Relaxed structures: R-3m BaNiF6(11-20) on P-3m1 CaZn2P2(0001)

3 cells of BaNiF6(11-20) on 6 of CaZn2P2(0001), with [0001] along [1-100]; the film is strained by +0.3% and −4.3% in the plane and +1.6% along its normal. The learned potential PET-MAD placed the film on the substrate, for up to three pairs of terminations. DFT then relaxed up to 6 Å on each side of the interface, with the rest of the substrate held and the rest of the film rigid, and the same atoms of each slab alone.

The interface (15 Ba, 24 Ca, 90 F, 15 Ni, 48 P and 48 Zn atoms), relaxed in r2SCAN+rVV10:
240
Lattice="0 6.9347 0 -12.0112 0 0 0 0 57.6" pbc="T T F"
Zn -10.011 1.157 6.535
Zn -6.007 1.157 6.535
Zn -2.003 1.157 6.535
Zn -8.009 4.624 6.535
Zn -4.005 4.624 6.535
Zn -0.001 4.624 6.535
P -8.01 2.312 6.891
P -4.006 2.312 6.891
P -0.003 2.312 6.891
P -10.012 5.779 6.891
P -6.008 5.779 6.891
P -2.005 5.779 6.891
Ca -8.008 0 8.804
Ca -4.005 0 8.804
Ca -0.001 0 8.804
Ca -10.01 3.467 8.804
Ca -6.006 3.467 8.804
Ca -2.003 3.467 8.804
P -10.01 1.155 10.574
P -6.006 1.155 10.574
P -2.002 1.155 10.574
P -8.008 4.622 10.574
P -4.004 4.622 10.574
P 0 4.622 10.574
Zn -8.007 2.312 11.271
Zn -4.004 2.312 11.271
Zn 0 2.312 11.271
Zn -10.009 5.779 11.271
Zn -6.006 5.779 11.271
Zn -2.002 5.779 11.271
Zn -10.009 1.156 13.078
Zn -6.006 1.156 13.078
Zn -2.002 1.156 13.078
Zn -8.007 4.623 13.078
Zn -4.004 4.623 13.078
Zn 0 4.623 13.078
P -8.007 2.312 13.783
P -4.004 2.312 13.783
P 0 2.312 13.783
P -10.009 5.779 13.783
P -6.006 5.779 13.783
P -2.002 5.779 13.783
Ca -8.007 0 15.57
Ca -4.004 0 15.57
Ca 0 0 15.57
Ca -10.009 3.467 15.57
Ca -6.006 3.467 15.57
Ca -2.002 3.467 15.57
P -10.009 1.156 17.356
P -6.006 1.156 17.356
P -2.002 1.156 17.356
P -8.007 4.623 17.356
P -4.004 4.623 17.356
P 0 4.623 17.356
Zn -8.007 2.312 18.061
Zn -4.004 2.312 18.061
Zn 0 2.312 18.061
Zn -10.009 5.779 18.061
Zn -6.006 5.779 18.061
Zn -2.002 5.779 18.061
Zn -10.009 1.156 19.869
Zn -6.006 1.156 19.869
Zn -2.002 1.156 19.869
Zn -8.007 4.623 19.869
Zn -4.004 4.623 19.869
Zn 0 4.623 19.869
P -8.007 2.312 20.573
P -4.004 2.312 20.573
P 0 2.312 20.573
P -10.009 5.779 20.573
P -6.006 5.779 20.573
P -2.002 5.779 20.573
Ca -8.007 0 22.36
Ca -4.004 0 22.36
Ca 0 0 22.36
Ca -10.009 3.467 22.36
Ca -6.006 3.467 22.36
Ca -2.002 3.467 22.36
P -10.009 1.156 24.146
P -6.006 1.156 24.146
P -2.002 1.156 24.146
P -8.007 4.623 24.146
P -4.004 4.623 24.146
P 0 4.623 24.146
Zn -8.007 2.312 24.851
Zn -4.004 2.312 24.851
Zn 0 2.312 24.851
Zn -10.009 5.779 24.851
Zn -6.006 5.779 24.851
Zn -2.002 5.779 24.851
Zn -10.009 1.156 26.659
Zn -6.006 1.156 26.659
Zn -2.002 1.156 26.659
Zn -8.007 4.623 26.659
Zn -4.004 4.623 26.659
Zn 0 4.623 26.659
P -8.004 2.307 27.345
P -4.006 2.31 27.338
P -0.004 2.323 27.321
P -10.013 5.778 27.325
P -2.001 5.779 27.325
P -6.008 5.779 27.352
Ca -0.009 0.062 29.163
Ca -5.984 3.438 29.205
Ca -9.995 3.467 29.181
Ca -2.046 3.469 29.188
Ca -8.09 6.898 29.198
Ca -3.945 6.929 29.184
P -0.002 4.695 30.695
P -5.994 1.101 30.828
P -10.069 1.179 30.981
P -1.982 1.156 31.01
P -4.012 4.65 31.024
P -8.032 4.515 31.066
Zn -6.058 5.767 31.413
Zn -0.025 2.473 31.483
Zn -7.991 2.159 31.637
Zn -1.926 5.777 31.699
Zn -3.924 2.34 31.786
Zn -10.104 5.848 31.795
F -0.509 3.247 33.285
F -8.69 6.111 33.305
F -4.723 1.279 33.369
F -7.497 1.528 33.486
F -11.236 5.735 33.517
F -3.36 3.3 33.637
F -1.758 5.692 33.717
F -9.697 1.303 34.505
Ni -0.261 4.643 34.547
F -5.63 3.429 34.584
Ni -8.249 0.276 34.702
Ni -4.234 2.29 34.845
F -6.775 6.149 34.789
F -2.83 1.171 34.986
Ba -0.207 1.278 35.108
F -10.813 3.622 35.065
Ba -8.222 3.733 35.103
Ba -4.162 5.736 35.094
F -1.31 3.707 35.615
F -5.122 1.219 35.946
F -0.046 5.799 35.917
F -9.121 6.096 35.865
F -7.74 1.317 36.085
F -3.739 3.355 36.24
F -10.769 1.387 37.285
F -6.758 3.705 37.281
F -2.768 6.015 37.268
F -1.424 1.257 37.405
F -9.404 3.558 37.418
F -5.421 5.84 37.389
F -3.633 1.222 38.443
F -11.638 3.539 38.398
F -7.633 5.845 38.411
Ni -2.21 0.173 38.586
Ba -6.224 1.325 38.559
Ni -10.211 2.482 38.588
Ba -2.219 3.641 38.602
Ni -6.208 4.79 38.591
Ba -10.22 5.955 38.585
F -8.801 1.417 38.717
F -4.798 3.732 38.727
F -0.788 6.051 38.681
F -10.986 1.444 39.803
F -6.982 3.756 39.803
F -2.979 6.067 39.803
F -1.62 1.252 39.857
F -9.627 3.564 39.857
F -5.624 5.875 39.857
F -7.532 1.258 41.036
F -4.897 1.45 40.982
F -3.528 3.57 41.036
F -0.893 3.762 40.982
F -11.536 5.881 41.036
F -8.9 6.073 40.982
F -9.661 1.268 42.211
F -5.657 3.579 42.211
F -1.654 5.891 42.211
Ni -8.26 0.196 42.259
F -2.855 1.433 42.307
Ba -0.25 1.353 42.257
Ni -4.256 2.507 42.259
F -10.862 3.744 42.307
Ba -8.258 3.665 42.257
Ni -0.252 4.819 42.259
Ba -4.254 5.976 42.257
F -6.858 6.056 42.307
F -7.625 1.252 43.539
F -4.981 1.444 43.484
F -3.622 3.564 43.539
F -0.977 3.756 43.484
F -11.629 5.875 43.539
F -8.984 6.067 43.484
F -1.526 1.258 44.717
F -10.902 1.45 44.663
F -9.534 3.57 44.717
F -6.899 3.762 44.663
F -5.53 5.881 44.717
F -2.895 6.073 44.663
F -3.721 1.289 45.763
F -11.728 3.601 45.763
F -7.725 5.912 45.763
Ni -2.324 0.23 45.932
Ni -10.331 2.542 45.932
Ni -6.327 4.853 45.932
Ba -6.309 1.381 45.988
Ba -2.305 3.692 45.988
Ba -10.312 6.004 45.988
F -8.921 1.488 46.132
F -4.917 3.799 46.132
F -0.913 6.111 46.132
F -11.174 1.498 47.096
F -7.17 3.809 47.096
F -3.166 6.121 47.096
F -1.786 1.299 47.251
F -9.793 3.61 47.251
F -5.789 5.922 47.251
F -4.672 1.542 48.287
F -0.668 3.854 48.287
F -8.676 6.165 48.287
F -7.333 1.34 48.594
F -3.33 3.651 48.594
F -11.337 5.963 48.594
F -9.682 1.333 49.391
F -5.679 3.645 49.391
F -1.675 5.956 49.391
Ba -0.301 1.449 49.541
Ba -8.308 3.761 49.541
Ba -4.304 6.072 49.541
Ni -8.282 0.282 49.694
Ni -4.278 2.594 49.694
Ni -0.275 4.905 49.694
F -2.885 1.522 50.028
F -10.893 3.833 50.028
F -6.889 6.145 50.028
F -5.206 1.525 50.735
F -1.203 3.837 50.735
F -9.21 6.148 50.735
F -7.901 1.361 51.035
F -3.897 3.673 51.035
F -11.905 5.984 51.035

The strained slab of R-3m BaNiF6(11-20) alone (15 Ba, 90 F and 15 Ni atoms), relaxed in r2SCAN+rVV10:
120
Lattice="0 6.9347 0 -12.0112 0 0 0 0 30.72" pbc="T T F"
F -4.604 1.342 6.627
F -0.6 3.653 6.628
F -8.607 5.965 6.628
F -7.314 1.191 6.916
F -3.311 3.502 6.916
F -11.318 5.814 6.916
F -9.633 1.183 7.627
F -5.63 3.494 7.627
F -1.626 5.806 7.627
Ni -8.236 0.122 7.957
Ni -4.232 2.433 7.956
Ni -0.228 4.745 7.957
Ba -0.207 1.278 8.079
Ba -8.214 3.589 8.079
Ba -4.21 5.901 8.079
F -2.831 1.387 8.267
F -10.839 3.698 8.267
F -6.835 6.01 8.267
F -5.17 1.369 9.053
F -1.166 3.681 9.054
F -9.173 5.992 9.054
F -7.847 1.191 9.344
F -3.843 3.502 9.344
F -11.851 5.814 9.344
F -10.742 1.411 10.383
F -6.738 3.722 10.383
F -2.734 6.034 10.383
F -1.348 1.208 10.528
F -9.355 3.52 10.528
F -5.352 5.832 10.528
F -3.592 1.22 11.505
F -11.599 3.532 11.505
F -7.596 5.843 11.505
Ba -6.206 1.329 11.63
Ba -2.202 3.64 11.63
Ba -10.209 5.952 11.63
Ni -2.183 0.168 11.692
Ni -10.191 2.48 11.692
Ni -6.187 4.792 11.692
F -8.797 1.421 11.861
F -4.794 3.733 11.861
F -0.79 6.045 11.861
F -10.982 1.45 12.903
F -6.978 3.762 12.903
F -2.974 6.074 12.903
F -1.615 1.258 12.958
F -9.623 3.57 12.958
F -5.619 5.881 12.958
F -7.528 1.264 14.137
F -4.892 1.456 14.083
F -3.524 3.576 14.137
F -0.888 3.768 14.083
F -11.531 5.888 14.137
F -8.896 6.079 14.083
F -9.657 1.274 15.312
F -5.653 3.586 15.312
F -1.649 5.897 15.312
Ni -8.255 0.202 15.36
F -2.85 1.439 15.408
Ba -0.246 1.359 15.358
Ni -4.251 2.513 15.36
Ba -8.253 3.671 15.358
F -10.858 3.751 15.408
Ni -0.248 4.825 15.36
Ba -4.249 5.982 15.358
F -6.854 6.062 15.408
F -7.621 1.258 16.639
F -4.976 1.45 16.585
F -3.617 3.57 16.639
F -0.972 3.762 16.585
F -11.625 5.881 16.639
F -8.98 6.074 16.585
F -1.522 1.264 17.818
F -10.898 1.456 17.764
F -9.529 3.576 17.818
F -6.894 3.768 17.764
F -5.526 5.888 17.818
F -2.89 6.079 17.764
F -3.716 1.295 18.863
F -11.724 3.607 18.863
F -7.72 5.918 18.863
Ni -2.319 0.236 19.033
Ni -10.326 2.548 19.033
Ni -6.323 4.859 19.033
Ba -6.304 1.387 19.089
Ba -2.301 3.699 19.089
Ba -10.308 6.01 19.089
F -8.916 1.494 19.232
F -4.912 3.805 19.232
F -0.909 6.117 19.232
F -11.169 1.504 20.197
F -7.165 3.816 20.197
F -3.162 6.127 20.197
F -1.781 1.305 20.352
F -9.789 3.617 20.352
F -5.785 5.928 20.352
F -4.668 1.548 21.388
F -0.664 3.86 21.388
F -8.671 6.171 21.388
F -7.329 1.346 21.695
F -3.325 3.658 21.695
F -11.333 5.969 21.695
F -9.678 1.339 22.491
F -5.674 3.651 22.491
F -1.67 5.962 22.491
Ba -0.296 1.455 22.642
Ba -8.303 3.767 22.642
Ba -4.3 6.078 22.642
Ni -8.277 0.288 22.795
Ni -4.274 2.6 22.795
Ni -0.27 4.911 22.795
F -2.881 1.528 23.129
F -10.888 3.839 23.129
F -6.885 6.151 23.129
F -5.202 1.531 23.835
F -1.198 3.843 23.835
F -9.206 6.154 23.835
F -7.897 1.367 24.136
F -3.893 3.679 24.136
F -11.9 5.99 24.136
